Relaxed structures: Mg6As2BiSb

One point defect at a time was put into Mg6As2BiSb: Mg vacancy (10-fold site); As vacancy. The perfect cell has 30 atoms. Its lattice was held, and the atoms relaxed.

A neutral Mg vacancy (10-fold site) in Mg6As2BiSb (Fmm2), 30-atom cell, relaxed in PBE:
29
Lattice="0 -4.6812 -6.6205 0 -4.6812 6.6205 -13.268 -4.6812 0" pbc="T T T"
Mg -13.153 -9.212 -5.705
Mg -6.648 -7.045 -5.728
As -4.322 -6.996 -4.218
As -8.699 -7.146 -4.064
Mg -11.057 -7.046 -2.713
Mg -6.535 -7.151 -2.56
Mg -2.1 -6.902 -2.603
Sb -11.057 -4.735 -0.999
Bi -11.057 -9.427 -0.854
Bi -2.422 -9.331 -0.947
Bi -6.424 -4.65 -0.947
Sb -7.109 -9.38 -0.76
Sb -1.736 -4.699 -0.76
Mg -11.057 -6.956 0.693
Mg -6.763 -6.966 0.811
Mg -2.082 -2.285 0.811
Mg -2.198 -7.045 0.892
Mg -8.961 -4.531 0.916
Mg -4.56 -9.338 1.064
Mg -4.285 -4.657 1.064
Mg -13.082 -9.477 1.489
Mg -9.031 -9.477 1.489
As -4.523 -6.996 2.403
As -13.192 -6.937 2.393
As -8.922 -6.937 2.393
As -0.147 -7.146 2.557
Mg -6.745 -6.902 4.017
Mg -2.31 -7.151 4.061
Mg -11.057 -7.108 4.058

A neutral As vacancy in Mg6As2BiSb (Fmm2), 30-atom cell, spin-polarized, relaxed in PBE:
{"group": "C2", "cell": {"a": 9.362, "b": 13.241, "c": 14.07, "beta": 109.43}, "sites": [["As", "2a", 0, 0.6064, 0], ["As", "4c", 0.1624, 0.5954, 0.3261], ["As", "4c", 0.1808, 0.0953, 0.3483], ["Bi", "2b", 0, 0.847, 0.5], ["Bi", "4c", 0.1634, 0.345, 0.8433], ["Mg", "4c", 0.0778, 0.7246, 0.1673], ["Mg", "4c", 0.0789, 0.9958, 0.6669], ["Mg", "4c", 0.0824, 0.4853, 0.6686], ["Mg", "4c", 0.0833, 0.4799, 0.1592], ["Mg", "4c", 0.0938, 0.9929, 0.1676], ["Mg", "4c", 0.1282, 0.2325, 0.2054], ["Mg", "4c", 0.2424, 0.0101, 0.0042], ["Mg", "4c", 0.243, 0.474, 0.4908], ["Mg", "4c", 0.2493, 0.7176, 0.4864], ["Sb", "2b", 0, 0.3488, 0.5], ["Sb", "4c", 0.1581, 0.8656, 0.8399]]}
